Relaxed structures from a DFT study of interstitial H in amorphous Ga-Zn oxide (Ga:Zn = 2:1)

They can include metastable forms and reference structures, such as a clean host or a free molecule. Learned potentials proposed many of the starting structures, and made any amorphous part.

A periodic cell (Ga48HO96Zn24, charge +1), relaxed in r2SCAN:
169
Lattice="12.7882 0 0 0 12.7882 0 0 0 12.7882" pbc="T T T"
O 12.426 1.56 0.086
O 8.825 6.051 0.087
Ga 2.242 7.679 0.146
Ga 5.687 3.478 0.172
O 5.977 5.333 0.374
Zn 5.004 9.098 0.539
O 7.099 2.348 0.557
O 0.927 6.421 0.606
Zn 7.194 6.979 0.639
O 3.624 0.699 0.823
O 11.337 12.016 0.843
Ga 0.233 0.108 1.018
O 4.015 7.437 1.044
Ga 11.882 3.133 1.116
Zn 1.989 4.701 1.237
O 1.457 9.01 1.242
O 11.022 9.449 1.174
H 11.359 11.065 1.168
O 7.951 0.03 1.377
Ga 4.254 11.818 1.369
O 5.722 10.686 1.515
Zn 12.437 7.993 1.583
Ga 7.506 11.01 1.567
Zn 9.885 0.298 1.654
Ga 9.614 5.823 1.711
O 5.033 3.26 1.936
O 0.783 3.381 1.875
O 10.85 4.489 1.929
O 10.514 2.045 1.981
Ga 6.957 1.41 2.17
Ga 3.969 1.798 2.295
O 7.844 7.669 2.387
Zn 6.432 4.571 2.511
O 10.602 7.169 2.498
O 8.335 4.77 2.59
Zn 9.587 8.915 2.575
O 5.382 0.56 2.684
O 2.657 5.634 2.803
Ga 4.045 6.82 2.816
O 3.177 11.374 2.787
O 0.483 12.687 2.815
Ga 9.518 3.325 2.867
Zn 2.36 9.446 2.872
O 8.351 10.349 3.049
O 5.595 6.054 3.329
O 7.92 2.287 3.454
O 0.333 7.465 3.541
O 10.23 12.369 3.455
O 2.761 2.017 3.633
O 3.845 8.493 3.583
Zn 0.91 3.023 3.75
Ga 6.983 7.16 3.913
Ga 1.856 11.991 3.897
Ga 11.845 0.12 4.043
Ga 1.468 6.12 4.118
Ga 11.409 7.325 4.18
O 1.276 10.256 4.234
O 10.856 9.128 4.325
Ga 8.884 11.5 4.392
Zn 5.559 12.415 4.373
O 12.296 1.838 4.474
O 7.484 12.696 4.629
O 0.465 4.707 4.741
O 9.805 3.513 4.767
Ga 12.458 9.992 5.005
Ga 8.191 1.53 5.15
O 7.763 6.02 5.158
Ga 4.592 9.006 5.176
O 5.181 10.774 5.241
O 6.087 7.955 5.344
Ga 3.136 1.628 5.426
O 10.928 6.094 5.444
O 2.733 6.528 5.396
O 1.985 0.137 5.491
Ga 9.301 5.156 5.462
O 12.21 11.794 5.483
O 4.884 1.072 5.615
Ga 11.059 2.384 5.669
O 9.807 1.037 5.941
O 9.358 11.002 6.068
Zn 3.255 4.867 6.19
O 2.644 3.093 6.356
Ga 12.389 5.108 6.385
O 12.311 8.79 6.39
Zn 10.266 9.296 6.4
O 7.407 2.383 6.646
Zn 6.345 6.327 6.552
O 3.589 8.953 6.757
O 11.748 3.429 6.962
Ga 5.559 11.13 6.998
Ga 0.78 12.678 6.996
Ga 5.917 1.34 7.122
Zn 2.212 7.303 7.099
Ga 10.354 12.319 7.115
O 4.925 5.165 7.188
O 9.034 4.938 7.294
O 11.937 0.749 7.396
O 1.224 5.456 7.38
O 9.252 7.972 7.403
O 6.64 12.476 7.573
O 1.108 11.001 7.739
O 6.224 9.642 7.807
O 3.92 11.614 7.76
Ga 2.74 10.15 7.947
O 11.141 10.768 7.885
Ga 8.385 3.355 7.99
O 1.921 0.969 8.145
O 11.611 5.924 8.101
Ga 12.636 9.541 8.053
Zn 2.029 2.931 8.209
Ga 9.873 6.393 8.221
Ga 7.74 8.678 8.201
Zn 4.918 8.284 8.329
O 6.681 7.144 8.409
O 4.811 1.688 8.54
O 1.458 8.583 8.478
Ga 11.732 2.248 8.554
O 3.478 7.004 8.734
Ga 3.532 0.344 8.758
O 9.804 2.438 8.78
O 9.416 12.353 8.846
Ga 4.333 5.364 8.923
Ga 0.335 5.297 8.988
O 7.152 3.743 9.241
O 0.274 3.446 9.323
O 11.435 8.834 9.35
Zn 7.342 11.828 9.308
O 3.084 4.09 9.402
O 8.382 9.904 9.489
Ga 10.235 10.392 9.465
O 3.636 9.604 9.626
Zn 7.141 5.641 9.714
Ga 9.252 1.077 9.915
O 9.053 6.172 9.869
Zn 6.055 2.31 9.966
Ga 2.491 8.05 10.025
O 11.957 1.287 10.184
O 7.376 0.873 10.295
O 0.782 6.288 10.427
O 5.341 5.574 10.466
O 3.652 12.492 10.476
Zn 12.433 8.154 10.742
O 6.235 10.814 10.721
Ga 4.407 10.843 10.815
Ga 3.258 3.513 11.134
O 10.838 10.915 11.136
Ga 0.155 2.476 11.193
O 1.98 2.235 11.317
O 1.326 8.801 11.398
Ga 7.477 9.543 11.384
O 4.921 2.755 11.476
Ga 9.655 6.822 11.463
O 3.381 7.355 11.495
O 9.163 8.57 11.54
Zn 11.318 12.776 11.541
O 9.653 0.96 11.692
Zn 2.654 0.54 11.92
Ga 12.745 5.707 12
O 11.411 6.979 11.96
O 12.254 3.977 12.125
Ga 4.58 6.093 12.124
Zn 7.837 0.935 12.249
O 6.376 8.279 12.226
O 3.258 4.731 12.521
Ga 10.086 9.885 12.467
Zn 1.694 10.336 12.533
O 1.222 12.122 12.513
O 3.763 10.566 12.594
O 8.339 10.561 12.777

A periodic cell (Ga48HO96Zn24, charge +1), relaxed in HSE06:
169
Lattice="12.7882 0 0 0 12.7882 0 0 0 12.7882" pbc="T T T"
O 8.338 10.552 0.003
O 12.424 1.545 0.086
O 8.821 6.066 0.089
Ga 2.237 7.667 0.138
Ga 5.681 3.479 0.178
O 5.964 5.333 0.363
Zn 5.006 9.099 0.528
O 7.088 2.351 0.568
O 0.922 6.414 0.591
Zn 7.185 6.977 0.643
O 3.649 0.693 0.824
O 11.336 12.007 0.858
Ga 0.226 0.097 1.022
O 4.002 7.45 1.044
Ga 11.872 3.126 1.108
Zn 1.98 4.709 1.243
O 1.46 8.999 1.234
O 11.016 9.446 1.173
H 11.352 11.059 1.173
O 7.956 0.031 1.377
Ga 4.249 11.808 1.363
O 5.723 10.694 1.512
Zn 12.44 8 1.591
Ga 7.505 11.016 1.572
Zn 9.89 0.296 1.676
Ga 9.604 5.82 1.71
O 5.027 3.259 1.936
O 0.766 3.386 1.868
O 10.832 4.483 1.909
O 10.505 2.051 1.973
Ga 6.965 1.406 2.173
Ga 3.982 1.788 2.299
O 7.836 7.672 2.394
Zn 6.422 4.559 2.529
O 10.592 7.16 2.503
O 8.327 4.763 2.582
Zn 9.584 8.913 2.58
O 5.395 0.567 2.695
O 2.652 5.646 2.807
Ga 4.041 6.826 2.807
O 3.168 11.377 2.779
O 0.483 12.694 2.817
Ga 9.515 3.328 2.861
Zn 2.363 9.448 2.866
O 8.36 10.363 3.048
O 5.591 6.061 3.316
O 7.926 2.281 3.458
O 0.324 7.453 3.544
O 10.236 12.38 3.474
O 2.77 2.02 3.627
O 3.836 8.485 3.595
Zn 0.898 3.025 3.74
Ga 6.979 7.154 3.912
Ga 1.848 11.984 3.893
Ga 11.854 0.12 4.053
Ga 1.466 6.119 4.125
Ga 11.403 7.317 4.175
O 1.263 10.254 4.215
O 10.865 9.117 4.334
Ga 8.893 11.503 4.398
Zn 5.57 12.418 4.384
O 12.288 1.839 4.475
O 7.495 12.695 4.637
O 0.464 4.709 4.743
O 9.806 3.521 4.758
Ga 12.458 9.99 5.006
O 7.768 6.018 5.149
Ga 8.194 1.527 5.152
Ga 4.597 9.005 5.175
O 5.184 10.769 5.246
O 6.086 7.948 5.336
Ga 3.134 1.627 5.416
O 10.928 6.089 5.441
O 2.719 6.518 5.409
O 1.984 0.139 5.479
Ga 9.304 5.157 5.462
O 12.232 11.79 5.478
O 4.878 1.07 5.619
Ga 11.052 2.39 5.66
O 9.806 1.048 5.949
O 9.381 11.009 6.067
Zn 3.292 4.862 6.17
O 2.662 3.096 6.345
Ga 12.385 5.102 6.383
O 12.313 8.817 6.406
Zn 10.276 9.298 6.416
O 7.404 2.373 6.645
Zn 6.362 6.329 6.554
O 3.601 8.954 6.759
O 11.741 3.426 6.955
Ga 5.557 11.121 7.001
Ga 0.785 12.681 6.992
Ga 5.914 1.332 7.117
Zn 2.206 7.292 7.115
Ga 10.35 12.328 7.129
O 4.931 5.176 7.195
O 9.018 4.937 7.287
O 11.94 0.746 7.395
O 1.196 5.464 7.388
O 9.256 7.973 7.418
O 6.63 12.47 7.57
O 1.121 11.011 7.743
O 6.24 9.641 7.8
O 3.924 11.607 7.765
Ga 2.746 10.147 7.944
O 11.14 10.784 7.902
Ga 8.38 3.351 7.983
O 1.933 0.97 8.129
O 11.586 5.907 8.104
Ga 12.648 9.569 8.062
Zn 2.033 2.936 8.195
Ga 9.856 6.383 8.223
Ga 7.748 8.681 8.212
Zn 4.927 8.285 8.319
O 6.688 7.149 8.408
O 4.817 1.672 8.539
Ga 11.727 2.243 8.549
O 1.474 8.601 8.485
O 3.481 7.008 8.738
Ga 3.533 0.339 8.753
O 9.801 2.443 8.773
O 9.408 12.371 8.846
Ga 4.323 5.366 8.923
Ga 0.306 5.283 8.985
O 7.155 3.738 9.236
O 0.27 3.436 9.311
Zn 7.353 11.839 9.304
O 3.094 4.08 9.402
O 11.469 8.87 9.366
O 8.394 9.904 9.491
Ga 10.245 10.39 9.478
O 3.654 9.612 9.626
Zn 7.139 5.634 9.71
Ga 9.242 1.092 9.91
O 9.048 6.178 9.874
Zn 6.049 2.312 9.965
Ga 2.521 8.076 10.026
O 11.956 1.288 10.179
O 7.377 0.883 10.3
O 0.749 6.26 10.429
O 5.337 5.575 10.455
O 3.648 12.491 10.471
Zn 12.457 8.106 10.719
O 6.244 10.816 10.717
Ga 4.42 10.855 10.811
Ga 3.252 3.507 11.134
O 10.816 10.934 11.147
Ga 0.153 2.466 11.191
O 1.975 2.232 11.322
O 1.341 8.79 11.393
Ga 7.483 9.552 11.392
Zn 11.303 0.005 11.546
O 4.922 2.768 11.478
Ga 9.648 6.831 11.465
O 3.381 7.342 11.494
O 9.168 8.58 11.535
O 9.652 0.992 11.68
Zn 2.655 0.537 11.926
O 11.403 6.967 11.948
Ga 12.723 5.69 12.004
O 12.248 3.96 12.122
Ga 4.571 6.073 12.11
O 6.387 8.29 12.228
Zn 7.845 0.96 12.252
O 3.251 4.724 12.516
Ga 10.083 9.889 12.47
Zn 1.702 10.327 12.529
O 1.236 12.114 12.539
O 3.774 10.569 12.584

A periodic cell (Ga48HO96Zn24, charge +1), relaxed in r2SCAN:
169
Lattice="12.7882 0 0 0 12.7882 0 0 0 12.7882" pbc="T T T"
O 12.45 1.537 0.162
Ga 5.648 3.441 0.186
O 8.882 6.353 0.17
Ga 2.359 7.69 0.153
O 8.496 10.503 0.159
O 5.956 5.306 0.318
Zn 5.15 9.083 0.536
O 7.057 2.342 0.617
O 1.009 6.454 0.585
Zn 7.081 6.932 0.571
O 11.162 11.914 0.698
O 3.745 0.697 0.773
Ga 0.05 12.716 0.98
O 4.096 7.452 1.059
Ga 11.899 3.127 1.157
Zn 2.03 4.683 1.233
O 1.559 9.032 1.235
O 10.937 9.059 1.344
Ga 4.296 11.801 1.314
O 7.981 0.046 1.406
Zn 12.602 7.993 1.477
O 5.773 10.703 1.529
Zn 9.941 0.304 1.624
Ga 7.548 11.042 1.642
Ga 9.575 5.78 1.739
O 4.908 3.313 1.91
O 0.784 3.44 1.916
O 10.877 4.551 1.945
O 10.492 2.087 1.988
Ga 7.008 1.402 2.229
Ga 3.982 1.768 2.284
O 7.36 7.814 2.298
Zn 9.151 8.684 2.331
O 8.24 4.664 2.418
Zn 6.349 4.539 2.538
O 5.421 0.604 2.736
O 3.205 11.436 2.748
O 2.646 5.657 2.784
Ga 4.044 6.829 2.828
O 0.412 12.591 2.796
Ga 9.487 3.336 2.892
Zn 2.457 9.53 2.85
O 9.91 7.034 3.065
H 11.204 9.533 3.081
O 8.392 10.314 3.107
O 5.507 5.959 3.444
O 0.196 7.32 3.36
O 7.95 2.271 3.536
O 10.238 12.398 3.465
O 2.743 1.935 3.606
O 3.878 8.507 3.586
Zn 0.926 3.012 3.77
Ga 6.877 7.143 3.922
Ga 1.879 12.059 3.858
O 11.213 9.31 4.048
Ga 11.845 0.133 4.073
Ga 1.406 6.088 4.062
Ga 11.347 7.34 4.141
O 1.433 10.284 4.306
Ga 8.949 11.486 4.419
Zn 5.572 12.422 4.394
O 12.297 1.852 4.473
O 9.864 3.665 4.739
O 7.512 12.639 4.675
O 0.439 4.693 4.758
O 7.748 6.02 5.117
Ga 12.624 10.091 5.094
Ga 8.193 1.474 5.213
Ga 4.584 9.025 5.191
O 5.173 10.788 5.26
Ga 3.15 1.637 5.417
O 2.633 6.572 5.358
O 6.056 7.949 5.383
O 1.994 0.16 5.485
Ga 9.353 5.3 5.465
O 12.28 11.852 5.533
O 4.9 1.102 5.619
Ga 11.042 2.464 5.624
O 10.993 6.223 5.555
O 9.84 1.092 5.957
Zn 3.208 4.908 6.144
O 9.498 11.041 6.093
O 2.626 3.116 6.309
Ga 12.401 5.127 6.418
O 12.208 8.892 6.402
Zn 6.352 6.301 6.547
O 7.413 2.396 6.667
Zn 10.281 9.412 6.71
O 3.577 8.961 6.766
O 11.781 3.425 6.953
Ga 5.554 11.152 7.016
Ga 0.781 12.706 6.993
Ga 5.907 1.375 7.141
O 4.886 5.174 7.137
Zn 2.216 7.319 7.103
O 9.035 5.027 7.293
Ga 10.357 12.352 7.279
O 1.237 5.483 7.393
O 11.932 0.724 7.486
O 9.25 7.983 7.46
O 6.613 12.506 7.587
O 1.098 11.005 7.719
O 6.222 9.662 7.818
O 3.908 11.638 7.761
Ga 8.399 3.423 7.959
Ga 2.748 10.174 7.956
O 1.93 0.976 8.138
Ga 12.644 9.572 8.113
O 11.064 10.729 8.146
Zn 2.023 2.934 8.171
O 11.619 5.864 8.172
Ga 7.714 8.678 8.231
Ga 9.91 6.417 8.296
Zn 4.923 8.286 8.303
O 6.667 7.14 8.392
O 4.786 1.728 8.545
O 1.479 8.619 8.492
Ga 11.731 2.282 8.569
O 3.484 7.006 8.724
Ga 3.535 0.36 8.782
O 9.827 2.592 8.823
O 9.28 12.576 8.796
Ga 4.332 5.351 8.88
Ga 0.374 5.271 9.015
O 7.157 3.813 9.204
O 0.31 3.428 9.322
O 11.511 8.601 9.324
Zn 7.403 11.918 9.314
O 3.08 4.086 9.374
O 8.39 9.913 9.485
O 3.704 9.629 9.623
Zn 7.174 5.694 9.73
Ga 10.277 9.975 9.75
Ga 9.199 1.234 9.923
Zn 6.043 2.401 9.943
O 9.059 6.306 9.949
Ga 2.57 8.081 10.024
O 11.924 1.322 10.211
O 7.336 0.989 10.328
O 5.349 5.553 10.412
O 0.858 6.242 10.456
O 3.664 12.479 10.489
Zn 12.55 8.065 10.763
Ga 4.521 10.868 10.813
O 6.36 10.926 10.797
Ga 3.23 3.488 11.099
O 11.058 10.875 11.146
O 1.979 2.196 11.319
Ga 0.152 2.425 11.259
O 1.406 8.797 11.392
O 9.496 8.837 11.44
Ga 7.668 9.638 11.429
O 4.904 2.774 11.461
Ga 9.736 7.031 11.508
O 3.486 7.396 11.49
Zn 11.236 12.776 11.468
O 9.614 1.012 11.688
Zn 2.648 0.515 11.954
Ga 0.021 5.664 12.023
Ga 4.57 6.023 12.049
O 11.497 6.949 11.999
O 6.518 8.353 12.138
O 12.287 3.951 12.164
Zn 7.804 0.969 12.266
O 3.21 4.738 12.462
Zn 1.789 10.339 12.489
O 3.849 10.547 12.578
O 1.251 12.091 12.573
Ga 10.4 10.228 12.781

A periodic cell (Ga48HO96Zn24, charge +1), relaxed in HSE06:
169
Lattice="12.7882 0 0 0 12.7882 0 0 0 12.7882" pbc="T T T"
Ga 10.397 10.235 0
Ga 2.356 7.682 0.15
O 12.449 1.531 0.16
Ga 5.65 3.449 0.192
O 8.876 6.346 0.166
O 8.496 10.504 0.164
O 5.941 5.312 0.308
Zn 5.148 9.09 0.526
O 7.054 2.348 0.621
O 1.004 6.45 0.571
Zn 7.078 6.932 0.571
O 11.164 11.918 0.703
O 3.752 0.692 0.782
Ga 0.05 12.715 0.981
Ga 11.89 3.122 1.149
O 4.082 7.473 1.067
Zn 2.02 4.696 1.239
O 1.563 9.026 1.229
O 10.944 9.071 1.348
Ga 4.29 11.796 1.315
O 7.98 0.049 1.405
Zn 12.61 7.999 1.482
O 5.773 10.714 1.523
Zn 9.942 0.302 1.639
Ga 7.546 11.049 1.641
Ga 9.559 5.773 1.735
O 4.92 3.304 1.913
O 0.768 3.447 1.908
O 10.855 4.541 1.926
O 10.489 2.088 1.986
Ga 7.01 1.403 2.225
Ga 3.991 1.762 2.289
O 7.368 7.807 2.305
Zn 9.153 8.69 2.337
O 8.233 4.657 2.42
Zn 6.343 4.526 2.569
O 5.429 0.61 2.744
O 3.196 11.437 2.745
O 2.645 5.669 2.789
Ga 4.042 6.837 2.823
Zn 2.461 9.529 2.849
O 0.412 12.599 2.796
Ga 9.486 3.336 2.886
O 9.92 7.031 3.045
H 11.207 9.512 3.086
O 8.393 10.327 3.103
O 5.503 5.968 3.438
O 0.193 7.303 3.36
O 7.952 2.265 3.534
O 10.243 12.402 3.476
O 2.755 1.952 3.603
O 3.868 8.5 3.604
Zn 0.914 3.015 3.759
Ga 6.876 7.14 3.922
Ga 1.869 12.048 3.857
O 11.221 9.29 4.048
Ga 11.85 0.133 4.075
Ga 1.409 6.089 4.071
Ga 11.345 7.322 4.129
O 1.416 10.28 4.292
Ga 8.954 11.488 4.422
Zn 5.584 12.427 4.406
O 12.288 1.852 4.471
O 9.862 3.666 4.732
O 7.522 12.64 4.685
O 0.442 4.697 4.76
O 7.755 6.024 5.112
Ga 12.618 10.088 5.093
Ga 8.197 1.476 5.211
Ga 4.591 9.026 5.195
O 5.177 10.786 5.267
Ga 3.148 1.638 5.409
O 2.622 6.563 5.372
O 6.059 7.948 5.376
O 1.992 0.164 5.473
Ga 9.352 5.295 5.465
O 10.991 6.215 5.546
O 12.296 11.85 5.522
O 4.893 1.1 5.623
Ga 11.037 2.467 5.618
O 9.839 1.1 5.958
Zn 3.239 4.903 6.126
O 9.52 11.045 6.086
O 2.642 3.119 6.303
Ga 12.397 5.122 6.415
O 12.211 8.911 6.414
Zn 6.363 6.308 6.549
O 7.411 2.387 6.665
Zn 10.286 9.413 6.728
O 3.589 8.963 6.771
O 11.774 3.423 6.946
Ga 5.551 11.143 7.022
Ga 0.787 12.706 6.99
Ga 5.905 1.365 7.137
O 4.892 5.185 7.142
Zn 2.21 7.311 7.119
O 9.023 5.022 7.288
Ga 10.356 12.353 7.285
O 1.212 5.489 7.4
O 11.935 0.718 7.482
O 9.25 7.984 7.475
O 6.603 12.5 7.586
O 1.107 11.012 7.721
O 6.235 9.661 7.816
O 3.911 11.631 7.767
Ga 8.396 3.416 7.954
Ga 2.751 10.17 7.956
O 1.941 0.975 8.125
Ga 12.651 9.59 8.118
Zn 2.025 2.938 8.162
O 11.597 5.855 8.17
Ga 7.717 8.678 8.245
O 11.062 10.737 8.155
Ga 9.893 6.407 8.296
Zn 4.928 8.288 8.302
O 6.67 7.145 8.394
O 4.795 1.712 8.544
O 1.491 8.637 8.499
Ga 11.729 2.275 8.564
O 3.482 7.01 8.732
Ga 3.536 0.356 8.778
O 9.824 2.587 8.812
O 9.276 12.583 8.793
Ga 4.322 5.353 8.878
Ga 0.346 5.261 9.011
O 7.165 3.805 9.204
O 0.305 3.422 9.307
O 11.533 8.63 9.334
Zn 7.403 11.927 9.314
O 3.092 4.075 9.375
O 8.399 9.902 9.499
O 3.716 9.636 9.626
Zn 7.173 5.684 9.726
Ga 10.284 9.979 9.759
Ga 9.194 1.24 9.916
Zn 6.038 2.4 9.945
O 9.057 6.31 9.953
Ga 2.593 8.101 10.028
O 11.927 1.324 10.205
O 7.34 0.994 10.329
O 5.344 5.552 10.399
O 0.829 6.215 10.456
O 3.663 12.481 10.485
Zn 12.566 8.034 10.75
Ga 4.528 10.88 10.812
O 6.364 10.925 10.793
Ga 3.227 3.483 11.1
O 11.037 10.886 11.157
O 1.975 2.197 11.321
Ga 0.149 2.419 11.258
O 1.417 8.786 11.391
Ga 7.674 9.643 11.434
Zn 11.229 0 11.474
O 4.906 2.789 11.468
Ga 9.73 7.033 11.512
O 3.486 7.386 11.494
O 9.496 8.837 11.452
O 9.616 1.037 11.674
Zn 2.648 0.514 11.959
Ga 0.003 5.654 12.025
Ga 4.562 6.005 12.03
O 11.489 6.941 11.988
O 6.526 8.364 12.143
O 12.281 3.941 12.159
Zn 7.816 0.993 12.265
O 3.205 4.733 12.458
Zn 1.792 10.334 12.489
O 3.854 10.556 12.573
O 1.255 12.087 12.587

A periodic cell (Ga48HO96Zn24, charge -1), relaxed in r2SCAN:
169
Lattice="12.7882 0 0 0 12.7882 0 0 0 12.7882" pbc="T T T"
O 12.635 1.54 0.038
O 8.464 10.694 0.007
O 8.9 6.085 0.17
Ga 2.352 7.691 0.207
O 5.929 5.428 0.259
Ga 5.55 3.611 0.359
Zn 5.132 9.097 0.47
O 0.946 6.56 0.614
O 11.096 12.08 0.587
O 3.56 0.543 0.789
O 6.891 2.473 0.839
Zn 7.207 6.896 0.761
Ga 0.048 12.692 0.894
Ga 12.278 3.043 1.107
O 4.105 7.49 1.057
O 11.09 9.3 1.193
Zn 2.523 4.424 1.346
O 1.586 9.046 1.264
O 7.949 0.172 1.429
Ga 4.294 11.75 1.381
Zn 12.528 7.979 1.544
O 5.807 10.695 1.489
O 10.871 4.198 1.572
Ga 7.576 11.126 1.558
Zn 9.941 0.426 1.662
O 4.254 3.366 1.659
Ga 9.827 5.723 1.703
O 1.034 3.432 1.995
Ga 3.836 1.696 2.222
H 8.813 2.144 2.329
O 11.279 1.813 2.357
O 10.825 7.038 2.445
Ga 6.992 1.479 2.455
O 7.997 7.692 2.462
Zn 9.662 8.93 2.526
O 5.328 0.593 2.669
O 0.497 12.584 2.688
Ga 9.938 3.136 2.828
O 2.757 5.708 2.795
Ga 4.197 6.811 2.79
O 3.258 11.317 2.841
Zn 2.448 9.396 2.929
O 8.392 10.426 3.041
O 8.904 4.841 3.091
O 5.814 6.044 3.138
O 10.249 12.439 3.449
Zn 6.907 4.509 3.522
O 0.417 7.505 3.621
O 3.985 8.469 3.61
O 2.718 1.815 3.662
Ga 11.895 0.281 3.848
Ga 1.85 11.96 3.839
O 7.001 2.679 3.902
Zn 0.97 2.975 3.856
Ga 7.052 7.234 3.93
Ga 1.527 6.12 4.09
Ga 11.467 7.303 4.159
O 1.287 10.219 4.22
O 10.835 9.085 4.283
O 7.567 0.205 4.355
Ga 8.887 11.634 4.364
Zn 5.588 12.504 4.38
O 0.487 4.72 4.714
O 12.502 1.764 4.76
O 9.725 3.156 4.825
Ga 12.425 10.044 4.932
O 7.603 5.796 5.099
Ga 8.172 1.811 5.183
Ga 9.296 5.021 5.208
Ga 4.692 9.064 5.188
O 5.339 10.818 5.243
O 10.898 5.993 5.335
O 2.778 6.506 5.396
O 6.172 7.964 5.367
O 12.229 11.854 5.364
O 2.022 0.005 5.495
Ga 3.119 1.521 5.454
O 4.873 1.022 5.71
Ga 11.116 2.085 5.894
O 9.212 11.011 6.047
O 9.651 0.954 6.072
Zn 3.194 4.817 6.174
O 2.6 3.041 6.299
Ga 12.358 5.064 6.346
Zn 10.212 9.345 6.344
O 12.231 8.885 6.363
Zn 6.328 6.295 6.565
O 3.618 9.002 6.715
O 7.367 2.447 6.768
Ga 0.674 12.665 6.874
O 11.676 3.434 6.975
Ga 5.554 11.176 7.033
O 4.899 5.124 7.127
Zn 2.229 7.325 7.052
Ga 5.9 1.376 7.198
O 9.04 4.97 7.161
O 1.204 5.453 7.324
O 9.224 7.983 7.346
Ga 10.085 12.295 7.251
O 11.845 0.798 7.391
O 6.629 12.511 7.633
O 1.048 11.036 7.736
O 3.889 11.631 7.739
O 6.21 9.668 7.813
Ga 2.705 10.168 7.922
O 10.978 10.773 7.949
Ga 8.383 3.469 8.001
Ga 12.608 9.588 8.022
O 1.876 0.956 8.075
O 11.598 5.935 8.063
Zn 2.003 2.909 8.179
Ga 9.847 6.395 8.165
Ga 7.719 8.684 8.174
O 6.653 7.155 8.356
Zn 4.887 8.329 8.359
O 1.464 8.617 8.399
O 4.766 1.705 8.599
Ga 11.691 2.312 8.603
O 3.451 7.01 8.693
Ga 3.471 0.349 8.763
O 9.777 2.556 8.84
Ga 4.308 5.369 8.847
O 9.212 12.513 8.926
Ga 0.345 5.346 8.951
O 0.289 3.487 9.296
O 7.171 3.828 9.283
O 3.096 4.075 9.331
O 11.505 8.764 9.316
Zn 7.301 11.908 9.421
O 8.394 9.828 9.499
O 3.639 9.596 9.585
Ga 10.245 10.149 9.571
Zn 7.155 5.728 9.741
O 9.041 6.308 9.867
Ga 9.088 1.251 9.974
Zn 6.005 2.435 10.009
Ga 2.426 8.013 10.008
O 11.955 1.339 10.182
O 0.946 6.331 10.348
O 7.263 0.99 10.447
O 5.326 5.651 10.35
O 3.641 12.434 10.451
Zn 12.402 8.166 10.828
Ga 4.454 10.809 10.79
O 6.299 10.793 10.755
O 10.889 11.003 11.04
O 2.096 2.138 11.134
Ga 0.279 2.446 11.14
Ga 3.275 3.525 11.082
O 1.311 8.819 11.355
Ga 7.686 9.571 11.447
Zn 11.145 0.114 11.472
O 4.948 2.904 11.536
Ga 9.682 6.93 11.516
O 3.471 7.523 11.494
O 9.438 8.736 11.581
O 9.572 1.26 11.737
O 11.476 6.778 11.803
Zn 2.597 0.446 11.906
Ga 0.194 5.712 11.977
Ga 4.575 6.129 11.991
O 12.641 3.961 12.142
O 3.116 4.899 12.309
O 6.595 8.297 12.28
Zn 7.76 1.21 12.41
O 1.158 12.02 12.425
Zn 1.775 10.295 12.519
O 3.834 10.517 12.569
Ga 10.344 10.305 12.675
